Relaxed point defects in Hf7ZrO16 (P-1)

Each is one defect in a periodic cell, named by the atoms that it adds and removes. Nearby atoms may have rearranged, and its site needn't be the most stable one. Unless it was free, the lattice is the bulk crystal's, which may come from another functional.

Mo in place of one Zr atom (Hf28MoO64Zr3, charge -2, atomic moments summing to 2 μB), loosely relaxed in r2SCAN:
96
Lattice="5.1109 -3.9382 -7.9499 -6.3198 -8.2262 0.003 -5.5709 4.271 -7.9427" pbc="T T T"
O -4.384 -5.321 -15.028
O -1.21 -1.193 -15.032
O -7.084 -6.054 -14.015
O -3.711 -1.956 -14.026
Hf -3.638 -3.998 -13.637
Hf -0.488 0.087 -13.636
O -2.498 -5.722 -13.022
O 0.645 -1.609 -13.012
Hf -6.576 -4.999 -12.212
Hf -3.47 -0.924 -12.215
O -5.643 -7.052 -12.039
O -2.487 -2.97 -12.006
O -4.496 -4.769 -11.784
O -1.354 -0.66 -11.804
Hf -3.548 -6.789 -11.643
Hf -0.419 -2.699 -11.643
O 1.517 -3.371 -11.051
O -1.634 -7.466 -11.036
O -6.986 -3.388 -11.017
O -3.801 0.744 -11.024
O -7.663 -6.106 -10.839
O -4.489 -2.007 -10.817
Hf -6.526 -7.792 -10.218
Hf -3.349 -3.687 -10.187
O -1.165 -4.066 -10.058
O -4.318 -8.17 -10.045
O -9.658 -4.089 -10.032
O -6.494 0.05 -10.033
O -3.069 -5.768 -9.809
O 0.081 -1.659 -9.82
Zr -6.202 -2.05 -9.672
Zr 2.299 -2.065 -9.658
Hf -3.036 2.055 -9.674
Hf -0.85 -6.156 -9.622
O 0.28 -7.862 -9.049
O -5.044 -3.766 -9.023
O 3.437 -3.769 -9.042
O -1.884 0.369 -9.041
O -2.58 -2.351 -8.855
O -5.765 -6.492 -8.836
O 0.353 -5.078 -8.256
Hf -3.824 -7.171 -8.212
Hf -0.633 -3.056 -8.214
Hf -9.163 -3.042 -8.215
Hf -5.999 1.08 -8.215
O -8.2 -5.084 -8.077
O -2.868 -9.201 -8.038
O -5.033 -0.97 -8.048
O -1.774 -6.957 -7.843
O -7.066 -2.805 -7.814
O 1.439 -2.778 -7.79
O -3.9 1.31 -7.848
Hf -6.114 -4.841 -7.671
Hf -2.947 -0.731 -7.684
Hf -0.76 -8.912 -7.646
Hf 2.335 -4.851 -7.633
O -1.015 -1.388 -7.05
O -4.199 -5.52 -7.05
O -1.814 -4.067 -6.928
O -7.038 -0.029 -6.856
O -4.888 -8.243 -6.846
O -10.212 -4.111 -6.835
Mo -0.733 -5.727 -6.35
Hf -3.729 -9.937 -6.223
Zr -9.073 -5.831 -6.223
Hf -5.916 -1.712 -6.231
O -6.854 -6.223 -6.065
O -3.714 -2.104 -6.072
O -0.226 -7.942 -5.84
O -5.623 -3.807 -5.841
O 2.897 -3.776 -5.833
O -2.461 0.289 -5.85
Hf -3.427 -4.204 -5.674
Hf -0.249 -0.088 -5.676
O 0.902 -1.758 -5.056
O -2.318 -5.856 -5.014
O -2.953 -8.616 -4.876
O -5.15 -0.407 -4.865
O -8.303 -4.516 -4.842
O 0.211 -4.512 -4.842
Hf -6.374 -5.18 -4.228
Hf -3.215 -1.09 -4.244
O -5.428 -7.232 -4.077
O -2.263 -3.116 -4.103
O -1.13 -0.822 -3.858
O -4.316 -4.929 -3.829
Hf -3.336 -6.966 -3.708
Hf -0.158 -2.897 -3.724
O -7.425 -6.276 -2.872
O -4.283 -2.186 -2.913
Hf -3.138 -3.841 -2.258
Hf -6.3 -7.976 -2.237
O -2.859 -5.934 -1.866
O 0.33 -1.826 -1.876
O -5.527 -6.662 -0.875
O -2.363 -2.555 -0.882

Mo in place of one Zr atom (Hf28MoO64Zr3, charge -1, atomic moments summing to 2.8 μB), loosely relaxed in r2SCAN:
96
Lattice="5.1109 -3.9382 -7.9499 -6.3198 -8.2262 0.003 -5.5709 4.271 -7.9427" pbc="T T T"
O -4.391 -5.326 -15.024
O -1.206 -1.2 -15.046
O -7.085 -6.053 -14.015
O -3.698 -1.964 -14.027
Hf -3.632 -4.005 -13.64
Hf -0.491 0.082 -13.644
O -2.501 -5.732 -13.025
O 0.638 -1.62 -13.02
Hf -6.583 -5.013 -12.205
Hf -3.461 -0.94 -12.222
O -5.65 -7.062 -12.034
O -2.484 -2.984 -11.999
O -4.5 -4.776 -11.792
O -1.354 -0.667 -11.816
Hf -3.556 -6.794 -11.645
Hf -0.417 -2.705 -11.646
O -3.807 0.744 -11.057
O -1.634 -7.469 -11.026
O -6.989 -3.392 -11.023
O 1.52 -3.369 -11.049
O -7.66 -6.109 -10.829
O -4.481 -2.008 -10.813
Hf -6.531 -7.8 -10.214
Hf -3.354 -3.699 -10.189
O -4.32 -8.175 -10.043
O -9.664 -4.099 -10.03
O -1.149 -4.082 -10.038
O -6.497 0.035 -10.048
O -3.066 -5.777 -9.813
O 0.074 -1.667 -9.822
Zr -6.201 -2.064 -9.677
Zr 2.298 -2.065 -9.661
Hf -3.043 2.039 -9.684
Hf -0.845 -6.162 -9.644
O 0.277 -7.868 -9.053
O -1.906 0.345 -9.065
O -5.055 -3.783 -9.038
O 3.432 -3.781 -9.048
O -5.769 -6.509 -8.823
O -2.589 -2.389 -8.828
Hf -3.828 -7.169 -8.212
Hf -9.165 -3.053 -8.21
Hf -0.648 -3.059 -8.207
Hf -5.997 1.068 -8.223
O -8.205 -5.093 -8.072
O 0.306 -5.095 -8.114
O -5.036 -0.98 -8.053
O -2.868 -9.2 -8.043
O -3.903 1.303 -7.857
O -1.758 -6.936 -7.85
O -7.067 -2.814 -7.817
O 1.426 -2.801 -7.807
Hf -0.758 -8.926 -7.656
Hf -6.12 -4.845 -7.672
Hf -2.954 -0.733 -7.685
Hf 2.352 -4.866 -7.645
O -4.183 -5.504 -7.059
O -1.013 -1.373 -7.076
O -7.037 -0.037 -6.858
O -4.877 -8.239 -6.838
O -10.21 -4.112 -6.827
O -1.753 -4.056 -6.836
Mo -0.775 -5.799 -6.279
Hf -3.728 -9.94 -6.228
Zr -9.077 -5.836 -6.222
Hf -5.919 -1.718 -6.23
O -6.855 -6.227 -6.061
O -3.717 -2.111 -6.068
O 2.898 -3.784 -5.853
O -2.467 0.282 -5.851
O -0.235 -7.933 -5.842
O -5.628 -3.814 -5.841
Hf -3.442 -4.198 -5.669
Hf -0.252 -0.094 -5.685
O 0.886 -1.782 -5.083
O -2.352 -5.88 -5.001
O -2.966 -8.638 -4.859
O 0.205 -4.547 -4.875
O -5.152 -0.419 -4.857
O -8.305 -4.524 -4.838
Hf -6.377 -5.186 -4.225
Hf -3.216 -1.091 -4.244
O -5.436 -7.242 -4.076
O -2.278 -3.124 -4.088
O -1.129 -0.835 -3.869
O -4.321 -4.927 -3.829
Hf -3.359 -6.994 -3.687
Hf -0.165 -2.907 -3.742
O -7.426 -6.284 -2.871
O -4.277 -2.164 -2.878
Hf -3.138 -3.856 -2.256
Hf -6.307 -7.989 -2.236
O -2.862 -5.946 -1.867
O 0.324 -1.844 -1.897
O -5.53 -6.673 -0.874
O -2.362 -2.563 -0.888

Mo in place of one Zr atom (Hf56MoO128Zr7, charge +2), relaxed in r2SCAN:
192
Lattice="10.6818 -8.2092 -0.0072 11.4307 4.288 -7.9529 1.2089 12.1643 7.9469" pbc="T T T"
O 18.45 0.009 -6.854
O 13.102 4.143 -6.844
Hf 19.58 -1.688 -6.248
Zr 14.243 2.405 -6.235
O 16.472 2.019 -6.081
O 11.134 6.173 -6.064
O 19.9 -3.767 -5.861
O 14.538 0.299 -5.865
Hf 16.752 -0.075 -5.706
Hf 11.409 4.049 -5.696
O 17.896 -1.758 -5.084
O 12.525 2.345 -5.08
O 17.206 -4.496 -4.854
O 11.85 -0.413 -4.857
O 20.364 -0.369 -4.879
O 15.029 3.716 -4.855
Hf 13.79 -1.07 -4.255
Hf 16.958 3.05 -4.262
Hf 8.462 3.051 -4.239
Hf 11.587 7.136 -4.22
O 14.729 -3.098 -4.089
O 9.404 0.99 -4.071
O 17.905 1.011 -4.096
O 12.551 5.117 -4.082
O 15.885 -0.81 -3.873
O 10.541 3.302 -3.862
O 19.121 3.254 -3.943
O 13.673 7.433 -3.912
Hf 16.833 -2.837 -3.711
Hf 11.484 1.248 -3.717
Hf 19.974 1.227 -3.688
Hf 14.647 5.373 -3.715
O 13.422 0.599 -3.117
O 8.088 4.715 -3.093
O 16.599 4.711 -3.116
O 11.236 8.822 -3.119
O 7.415 1.966 -2.866
O 15.912 1.968 -2.89
O 10.555 6.082 -2.872
O 19.063 6.059 -2.905
O 13.729 10.203 -2.903
O 12.742 -2.115 -2.839
Hf 13.865 -3.83 -2.265
Hf 8.524 0.255 -2.252
Hf 17.031 0.27 -2.273
Hf 11.687 4.369 -2.257
Hf 20.194 4.393 -2.259
Hf 14.848 8.488 -2.269
O 10.772 -0.139 -2.065
O 5.395 4.009 -2.096
O 13.897 4.001 -2.112
O 8.579 8.108 -2.137
O 17.06 8.097 -2.117
O 11.727 12.233 -2.121
O 14.143 -5.919 -1.879
O 8.822 -1.824 -1.881
O 17.333 -1.804 -1.874
O 11.959 2.282 -1.869
O 20.475 2.304 -1.893
O 15.135 6.406 -1.905
Hf 11.017 -2.23 -1.738
Zr 5.687 1.894 -1.727
Zr 14.198 1.902 -1.74
Hf 8.849 6.002 -1.715
Hf 17.354 6.009 -1.738
Zr 12.019 10.129 -1.727
O 12.151 -3.906 -1.121
O 6.826 0.175 -1.1
O 15.346 0.183 -1.109
O 9.981 4.295 -1.113
O 18.493 4.301 -1.135
O 13.152 8.4 -1.127
O 11.472 -6.619 -0.886
O 6.128 -2.548 -0.868
O 14.62 -2.55 -0.857
O 17.805 1.567 -0.901
O 12.449 5.67 -0.886
O 20.962 5.689 -0.897
O 15.613 9.783 -0.9
O 9.288 1.527 -0.847
Hf 8.068 -3.191 -0.264
Hf 2.723 0.916 -0.262
Hf 11.239 0.932 -0.283
Hf 5.899 5.009 -0.273
Hf 14.389 5.02 -0.279
Hf 9.056 9.133 -0.267
Hf 17.554 9.133 -0.282
Hf 12.21 13.243 -0.258
O 9.028 -5.21 -0.113
O 3.676 -1.131 -0.136
O 6.841 2.982 -0.095
O 15.336 2.978 -0.1
O 9.998 7.094 -0.138
O 18.51 7.099 -0.145
O 13.159 11.205 -0.105
O 12.147 -1.205 0.038
O 10.171 -2.91 0.132
O 13.313 1.101 0.099
O 4.809 1.156 0.137
O 7.981 5.257 0.095
O 16.485 5.261 0.07
O 11.148 9.372 0.117
O 19.649 9.389 0.119
O 14.299 13.488 0.079
Hf 11.099 -4.967 0.246
Hf 17.434 3.23 0.247
Hf 5.758 -0.887 0.269
Hf 14.311 -0.88 0.267
Hf 8.928 3.225 0.26
Hf 12.094 7.334 0.258
Hf 20.6 7.352 0.261
Hf 15.251 11.444 0.253
O 7.723 -1.536 0.893
O 10.862 2.546 0.876
O 2.323 2.606 0.917
O 5.519 6.669 0.898
O 14.03 6.678 0.869
O 8.693 10.789 0.872
O 17.195 10.801 0.858
O 11.856 14.907 0.876
O 10.221 -0.26 1.105
O 4.843 3.941 1.115
O 13.328 3.923 1.089
O 7.986 8.058 1.093
O 16.493 8.069 1.091
O 11.158 12.159 1.099
Hf 5.975 2.23 1.713
Hf 14.472 2.241 1.714
Zr 9.14 6.343 1.72
Zr 17.637 6.354 1.714
Hf 12.289 10.455 1.718
Mo 11.34 -1.836 1.754
O 8.192 1.821 1.86
O 2.81 5.973 1.905
O 11.358 5.951 1.869
O 5.996 10.057 1.871
O 14.502 10.067 1.868
O 9.186 14.179 1.882
O 11.583 -3.757 2.055
O 6.275 0.147 2.102
O 14.758 0.144 2.107
O 9.435 4.227 2.089
O 17.927 4.244 2.082
O 12.588 8.366 2.088
Hf 8.462 -0.216 2.236
Hf 11.642 3.864 2.247
Hf 14.797 7.982 2.243
Hf 3.17 3.862 2.257
Hf 6.312 7.985 2.258
Hf 9.462 12.084 2.254
O 9.76 -1.974 2.765
O 12.741 2.12 2.836
O 4.273 2.173 2.868
O 7.422 6.28 2.876
O 15.917 6.283 2.868
O 10.589 10.389 2.867
O 12.003 -0.651 2.999
O 6.753 3.524 3.081
O 15.222 3.527 3.089
O 9.911 7.659 3.093
Hf 8.677 2.869 3.69
Hf 3.405 6.978 3.717
Hf 11.85 6.997 3.687
Hf 6.492 11.09 3.696
O 9.646 0.813 3.824
O 4.298 4.947 3.845
O 12.784 4.936 3.843
O 7.436 9.054 3.856
O 10.774 3.122 4.093
O 5.427 7.233 4.093
O 13.925 7.249 4.084
O 8.584 11.347 4.086
Hf 6.385 5.181 4.242
Hf 14.865 5.2 4.236
Hf 9.528 9.317 4.236
Hf 11.69 1.149 4.271
O 8.313 4.517 4.839
O 2.933 8.639 4.806
O 11.471 8.659 4.85
O 6.116 12.749 4.842
O 10.798 5.913 5.06
O 5.433 10.008 5.069
Hf 11.922 4.235 5.696
Hf 6.575 8.323 5.696
O 8.782 7.956 5.848
O 3.434 12.044 5.867
O 12.211 2.132 6.046
O 6.862 6.227 6.06
Zr 9.078 5.847 6.214
Hf 3.74 9.942 6.218
O 10.233 4.136 6.845
O 4.859 8.237 6.818

Mo in place of one Zr atom (Hf56MoO128Zr7, atomic moments summing to 1.9 μB), relaxed in r2SCAN:
192
Lattice="10.6818 -8.2092 -0.0072 11.4307 4.288 -7.9529 1.2089 12.1643 7.9469" pbc="T T T"
O 18.451 0.005 -6.853
O 13.099 4.123 -6.852
Hf 19.586 -1.696 -6.243
Zr 14.249 2.405 -6.232
O 16.474 2.017 -6.08
O 11.116 6.125 -6.079
O 19.882 -3.782 -5.859
O 14.542 0.298 -5.859
Hf 16.756 -0.074 -5.702
Hf 11.407 4.04 -5.696
O 17.887 -1.767 -5.087
O 12.532 2.341 -5.075
O 17.203 -4.499 -4.855
O 11.853 -0.407 -4.867
O 20.351 -0.406 -4.867
O 15.026 3.718 -4.856
Hf 13.79 -1.072 -4.257
Hf 16.966 3.056 -4.259
Hf 11.611 7.151 -4.255
Hf 8.459 3.048 -4.247
O 14.736 -3.101 -4.097
O 9.4 0.997 -4.091
O 17.906 1.009 -4.101
O 12.556 5.116 -4.095
O 15.884 -0.809 -3.87
O 10.537 3.299 -3.864
O 19.066 3.296 -3.893
O 13.701 7.407 -3.865
Hf 16.83 -2.839 -3.709
Hf 11.48 1.249 -3.711
Hf 19.997 1.255 -3.728
Hf 14.649 5.377 -3.709
O 13.417 0.586 -3.11
O 8.085 4.707 -3.094
O 16.592 4.712 -3.103
O 11.23 8.796 -3.096
O 12.732 -2.142 -2.88
O 7.412 1.961 -2.875
O 15.91 1.967 -2.894
O 10.552 6.071 -2.877
O 19.053 6.08 -2.884
O 13.728 10.185 -2.873
Hf 13.864 -3.836 -2.265
Hf 8.532 0.258 -2.258
Hf 17.035 0.27 -2.269
Hf 11.684 4.38 -2.262
Hf 20.188 4.389 -2.264
Hf 14.848 8.488 -2.266
O 10.743 -0.125 -2.104
O 5.396 3.999 -2.1
O 13.898 4.007 -2.107
O 8.56 8.093 -2.11
O 17.054 8.103 -2.118
O 11.713 12.228 -2.097
O 14.147 -5.928 -1.887
O 8.827 -1.824 -1.873
O 17.325 -1.811 -1.884
O 11.966 2.287 -1.883
O 20.466 2.299 -1.892
O 15.145 6.402 -1.884
Hf 11.037 -2.214 -1.718
Zr 5.689 1.893 -1.726
Zr 14.195 1.901 -1.736
Hf 8.854 6.003 -1.723
Hf 17.354 6.012 -1.73
Zr 12.008 10.121 -1.73
O 12.166 -3.914 -1.119
O 6.836 0.175 -1.105
O 15.34 0.184 -1.11
O 9.986 4.297 -1.108
O 18.49 4.311 -1.117
O 13.159 8.401 -1.106
O 11.474 -6.648 -0.888
O 6.134 -2.551 -0.875
O 14.632 -2.54 -0.889
O 9.294 1.538 -0.862
O 17.797 1.572 -0.897
O 12.451 5.674 -0.883
O 20.952 5.687 -0.887
O 15.617 9.79 -0.893
Hf 8.076 -3.199 -0.265
Hf 2.725 0.902 -0.272
Hf 11.244 0.906 -0.276
Hf 5.887 5.012 -0.267
Hf 14.392 5.02 -0.274
Hf 9.05 9.124 -0.276
Hf 17.552 9.135 -0.282
Hf 12.212 13.242 -0.271
O 9.03 -5.223 -0.105
O 3.683 -1.134 -0.131
O 12.176 -1.138 -0.137
O 6.841 2.978 -0.095
O 15.344 2.986 -0.107
O 10.001 7.09 -0.133
O 18.504 7.102 -0.142
O 13.163 11.207 -0.103
O 10.175 -2.944 0.121
O 4.819 1.145 0.127
O 13.322 1.148 0.115
O 7.98 5.254 0.093
O 16.484 5.264 0.087
O 11.141 9.37 0.122
O 19.644 9.384 0.114
O 14.301 13.484 0.087
Hf 11.119 -4.971 0.271
Hf 5.775 -0.887 0.269
Hf 14.264 -0.88 0.261
Hf 8.933 3.218 0.264
Hf 17.435 3.229 0.255
Hf 12.093 7.336 0.264
Hf 20.595 7.348 0.259
Hf 15.254 11.449 0.257
O 7.724 -1.537 0.88
O 2.365 2.566 0.882
O 10.873 2.562 0.875
O 5.514 6.663 0.892
O 14.03 6.678 0.878
O 8.693 10.784 0.873
O 17.196 10.796 0.865
O 11.85 14.901 0.879
O 10.227 -0.187 1.13
O 4.825 3.933 1.1
O 13.335 3.937 1.094
O 7.981 8.056 1.093
O 16.489 8.067 1.09
O 11.155 12.157 1.097
Mo 11.308 -1.863 1.678
Hf 5.966 2.231 1.717
Hf 14.472 2.24 1.71
Zr 9.133 6.343 1.719
Zr 17.637 6.351 1.714
Hf 12.291 10.459 1.712
O 8.191 1.828 1.87
O 2.793 5.956 1.852
O 11.357 5.954 1.873
O 5.999 10.055 1.873
O 14.503 10.065 1.866
O 9.179 14.173 1.875
O 11.605 -3.956 2.108
O 6.272 0.144 2.098
O 14.762 0.15 2.086
O 9.428 4.234 2.09
O 17.931 4.243 2.088
O 12.588 8.37 2.094
Hf 14.795 7.982 2.247
Hf 8.495 -0.248 2.257
Hf 3.124 3.863 2.254
Hf 11.642 3.862 2.25
Hf 6.286 7.972 2.255
Hf 9.462 12.08 2.251
O 9.652 -1.959 2.847
O 4.266 2.164 2.866
O 12.775 2.172 2.863
O 7.416 6.277 2.875
O 15.922 6.286 2.87
O 10.594 10.389 2.869
O 12.078 -0.581 3.091
O 6.74 3.53 3.081
O 15.242 3.538 3.081
O 9.908 7.659 3.096
Hf 8.677 2.866 3.693
Hf 3.316 6.984 3.693
Hf 11.847 6.996 3.698
Hf 6.498 11.083 3.697
O 4.274 4.942 3.836
O 9.623 0.834 3.855
O 12.789 4.944 3.852
O 7.441 9.053 3.857
O 10.768 3.126 4.079
O 5.417 7.237 4.084
O 13.927 7.245 4.08
O 8.591 11.344 4.087
Hf 11.714 1.082 4.224
Hf 6.36 5.19 4.234
Hf 14.868 5.196 4.234
Hf 9.536 9.314 4.245
O 8.301 4.526 4.838
O 2.967 8.639 4.847
O 6.124 12.742 4.843
O 11.471 8.65 4.855
O 10.793 5.902 5.058
O 5.437 10.011 5.071
Hf 11.922 4.208 5.687
Hf 6.57 8.319 5.688
O 8.785 7.949 5.847
O 3.444 12.031 5.847
O 12.213 2.123 6.061
O 6.853 6.228 6.06
Zr 9.078 5.843 6.213
Hf 3.737 9.941 6.223
O 10.226 4.126 6.84
O 4.874 8.244 6.839

Mo in place of one Zr atom (Hf56MoO128Zr7, charge +1, atomic moments summing to 0.9 μB), relaxed in r2SCAN:
192
Lattice="10.6818 -8.2092 -0.0072 11.4307 4.288 -7.9529 1.2089 12.1643 7.9469" pbc="T T T"
O 18.449 0.008 -6.851
O 13.097 4.132 -6.848
Hf 19.579 -1.697 -6.245
Zr 14.242 2.405 -6.235
O 16.47 2.018 -6.081
O 11.12 6.146 -6.073
O 19.886 -3.779 -5.861
O 14.537 0.301 -5.863
Hf 16.748 -0.077 -5.706
Hf 11.403 4.046 -5.696
O 17.88 -1.768 -5.092
O 12.526 2.343 -5.079
O 17.2 -4.5 -4.854
O 11.849 -0.41 -4.863
O 20.34 -0.411 -4.859
O 15.025 3.715 -4.856
Hf 13.788 -1.071 -4.259
Hf 16.96 3.053 -4.261
Hf 8.456 3.049 -4.245
Hf 11.599 7.149 -4.242
O 14.73 -3.1 -4.094
O 9.4 0.994 -4.083
O 17.901 1.009 -4.102
O 12.553 5.119 -4.093
O 15.881 -0.809 -3.871
O 10.535 3.3 -3.864
O 19.09 3.275 -3.919
O 13.691 7.419 -3.883
Hf 16.828 -2.839 -3.711
Hf 11.479 1.249 -3.715
Hf 19.985 1.235 -3.718
Hf 14.645 5.374 -3.714
O 13.417 0.592 -3.115
O 8.083 4.71 -3.096
O 16.593 4.713 -3.11
O 11.227 8.809 -3.103
O 12.737 -2.127 -2.859
O 7.411 1.964 -2.87
O 15.909 1.968 -2.893
O 10.553 6.076 -2.87
O 19.056 6.067 -2.897
O 13.724 10.194 -2.892
Hf 13.861 -3.835 -2.266
Hf 8.527 0.258 -2.257
Hf 17.035 0.27 -2.273
Hf 11.684 4.38 -2.264
Hf 20.188 4.387 -2.264
Hf 14.848 8.487 -2.267
O 10.756 -0.132 -2.087
O 5.393 4.004 -2.096
O 13.896 4.005 -2.109
O 8.565 8.097 -2.12
O 17.056 8.098 -2.12
O 11.72 12.227 -2.117
O 14.142 -5.924 -1.883
O 8.822 -1.821 -1.878
O 17.325 -1.809 -1.881
O 11.961 2.286 -1.878
O 20.469 2.3 -1.898
O 15.14 6.403 -1.895
Hf 11.024 -2.224 -1.724
Zr 5.683 1.894 -1.73
Zr 14.196 1.901 -1.742
Hf 8.85 6.001 -1.722
Hf 17.354 6.011 -1.734
Zr 12.011 10.122 -1.727
O 12.16 -3.909 -1.12
O 6.826 0.177 -1.106
O 15.343 0.184 -1.111
O 9.984 4.294 -1.112
O 18.489 4.304 -1.127
O 13.157 8.401 -1.116
O 11.469 -6.629 -0.884
O 6.128 -2.549 -0.873
O 14.625 -2.544 -0.877
O 9.289 1.532 -0.855
O 17.798 1.57 -0.899
O 12.45 5.671 -0.883
O 20.955 5.685 -0.895
O 15.613 9.788 -0.898
Hf 8.071 -3.198 -0.267
Hf 2.717 0.914 -0.267
Hf 11.243 0.921 -0.283
Hf 5.89 5.012 -0.268
Hf 14.39 5.02 -0.275
Hf 9.052 9.128 -0.276
Hf 17.55 9.132 -0.285
Hf 12.208 13.24 -0.268
O 9.026 -5.217 -0.104
O 3.675 -1.133 -0.136
O 6.836 2.98 -0.094
O 15.339 2.982 -0.106
O 9.999 7.091 -0.135
O 18.505 7.098 -0.145
O 13.16 11.206 -0.107
O 12.148 -1.162 -0.036
O 10.171 -2.924 0.121
O 13.321 1.126 0.104
O 4.811 1.151 0.129
O 7.979 5.255 0.094
O 16.484 5.261 0.077
O 11.141 9.37 0.119
O 19.643 9.384 0.113
O 14.297 13.487 0.08
Hf 11.105 -4.952 0.269
Hf 5.763 -0.886 0.266
Hf 14.287 -0.883 0.261
Hf 8.928 3.221 0.259
Hf 17.433 3.229 0.252
Hf 12.093 7.337 0.26
Hf 20.594 7.348 0.259
Hf 15.25 11.448 0.255
O 7.718 -1.535 0.879
O 2.339 2.587 0.901
O 10.866 2.555 0.876
O 5.515 6.668 0.895
O 14.028 6.677 0.874
O 8.692 10.787 0.869
O 17.193 10.798 0.855
O 11.851 14.901 0.876
O 10.225 -0.225 1.124
O 4.827 3.939 1.106
O 13.33 3.928 1.091
O 7.984 8.057 1.092
O 16.489 8.067 1.089
O 11.153 12.158 1.097
Mo 11.323 -1.818 1.734
Hf 5.96 2.232 1.716
Hf 14.473 2.239 1.709
Zr 9.135 6.342 1.719
Zr 17.636 6.352 1.713
Hf 12.289 10.457 1.711
O 8.188 1.824 1.866
O 2.793 5.966 1.88
O 11.355 5.953 1.868
O 5.996 10.054 1.87
O 14.5 10.064 1.865
O 9.18 14.174 1.876
O 11.566 -3.867 2.108
O 6.266 0.145 2.098
O 14.76 0.147 2.094
O 9.429 4.229 2.088
O 17.926 4.244 2.084
O 12.585 8.368 2.091
Hf 8.47 -0.239 2.244
Hf 11.64 3.865 2.248
Hf 14.794 7.982 2.244
Hf 3.133 3.868 2.254
Hf 6.3 7.979 2.254
Hf 9.458 12.081 2.252
O 9.687 -2.005 2.781
O 12.754 2.14 2.842
O 4.263 2.169 2.867
O 7.419 6.278 2.874
O 15.917 6.283 2.866
O 10.591 10.389 2.866
O 12.058 -0.623 3.022
O 6.746 3.525 3.079
O 15.228 3.532 3.084
O 9.909 7.66 3.093
Hf 8.676 2.866 3.692
Hf 3.374 6.976 3.708
Hf 11.846 6.995 3.692
Hf 6.494 11.086 3.693
O 9.635 0.819 3.838
O 4.287 4.945 3.841
O 12.786 4.939 3.847
O 7.439 9.054 3.855
O 10.77 3.121 4.083
O 5.428 7.236 4.087
O 13.922 7.247 4.08
O 8.586 11.347 4.086
Hf 6.374 5.184 4.237
Hf 14.866 5.2 4.235
Hf 9.532 9.317 4.242
Hf 11.7 1.126 4.253
O 8.307 4.522 4.838
O 2.946 8.637 4.826
O 6.118 12.744 4.84
O 11.471 8.655 4.851
O 10.794 5.907 5.058
O 5.433 10.009 5.068
Hf 11.921 4.227 5.695
Hf 6.573 8.322 5.693
O 8.782 7.951 5.846
O 3.436 12.038 5.857
O 12.21 2.128 6.052
O 6.857 6.227 6.058
Zr 9.078 5.846 6.215
Hf 3.737 9.941 6.217
O 10.226 4.129 6.842
O 4.865 8.241 6.827

Mo in place of one Zr atom (Hf28MoO64Zr3, charge +2), loosely relaxed in HSE06:
96
Lattice="5.1109 -3.9382 -7.9499 -6.3198 -8.2262 0.003 -5.5709 4.271 -7.9427" pbc="T T T"
O -4.462 -5.281 -14.98
O -1.254 -1.211 -15.007
O -7.087 -6.008 -13.993
O -3.975 -1.914 -13.969
Hf -3.615 -4.033 -13.63
Hf -0.467 0.097 -13.629
O -2.524 -5.73 -13.035
O 0.629 -1.617 -13.031
Hf -6.635 -5.043 -12.152
Hf -3.376 -0.921 -12.163
O -5.674 -7.07 -12.012
O -2.483 -2.959 -12.015
O -4.545 -4.754 -11.854
O -1.348 -0.667 -11.8
Hf -3.574 -6.816 -11.662
Hf -0.389 -2.72 -11.654
O -1.619 -7.462 -11.069
O 1.539 -3.357 -11.067
O -6.982 -3.346 -11.064
O -3.847 0.753 -11.095
O -7.658 -6.103 -10.796
O -4.468 -1.972 -10.807
Hf -6.523 -7.812 -10.184
Hf -3.373 -3.7 -10.194
O -4.323 -8.178 -10.039
O -9.647 -4.059 -10.044
O -1.12 -4.103 -10.005
O -6.489 0.057 -10.046
O -3.08 -5.785 -9.854
O 0.075 -1.683 -9.818
Hf -0.878 -6.199 -9.689
Zr -6.195 -2.06 -9.662
Zr 2.306 -2.055 -9.679
Hf -3.046 2.037 -9.664
O 0.253 -7.887 -9.1
O -5.082 -3.788 -9.072
O 3.446 -3.77 -9.056
O -1.939 0.325 -9.088
O -5.769 -6.522 -8.799
O -2.607 -2.447 -8.782
Hf -3.828 -7.154 -8.21
Hf -9.169 -3.031 -8.19
Hf -0.653 -3.033 -8.225
Hf -6.001 1.052 -8.199
O -8.228 -5.087 -8.073
O -2.876 -9.181 -8.042
O -5.059 -0.977 -8.032
O 0.253 -5.171 -7.884
O -3.913 1.301 -7.86
O -1.721 -6.873 -7.839
O -7.075 -2.805 -7.816
O 1.43 -2.85 -7.844
Hf -0.793 -8.92 -7.702
Hf -6.131 -4.849 -7.677
Hf 2.423 -4.835 -7.667
Hf -2.964 -0.739 -7.683
O -4.17 -5.489 -7.068
O -1.028 -1.4 -7.084
O -4.874 -8.248 -6.831
O -1.653 -4.23 -6.826
O -10.214 -4.105 -6.821
O -7.043 -0.012 -6.812
Hf -3.744 -9.931 -6.229
Zr -9.082 -5.841 -6.223
Mo -0.55 -5.787 -6.184
Hf -5.926 -1.731 -6.221
O -6.859 -6.23 -6.066
O -3.706 -2.138 -6.071
O -0.314 -7.695 -5.911
O -2.46 0.269 -5.863
O -5.615 -3.82 -5.849
O 2.889 -3.799 -5.842
Hf -3.426 -4.183 -5.713
Hf -0.254 -0.099 -5.699
O -2.121 -5.943 -5.207
O 0.851 -1.832 -5.113
O 0.101 -4.632 -4.942
O -2.983 -8.638 -4.841
O -8.298 -4.546 -4.835
O -5.145 -0.448 -4.841
Hf -6.366 -5.199 -4.259
Hf -3.219 -1.088 -4.248
O -5.431 -7.246 -4.082
O -2.257 -3.141 -4.102
O -4.197 -5.001 -3.941
O -1.115 -0.841 -3.856
Hf -3.351 -7.018 -3.668
Hf -0.198 -2.809 -3.674
O -7.405 -6.267 -2.864
O -4.247 -2.155 -2.842
Hf -6.294 -7.947 -2.245
Hf -3.131 -3.848 -2.25
O -2.849 -5.937 -1.873
O 0.331 -1.822 -1.893
O -5.528 -6.656 -0.866
O -2.375 -2.575 -0.848
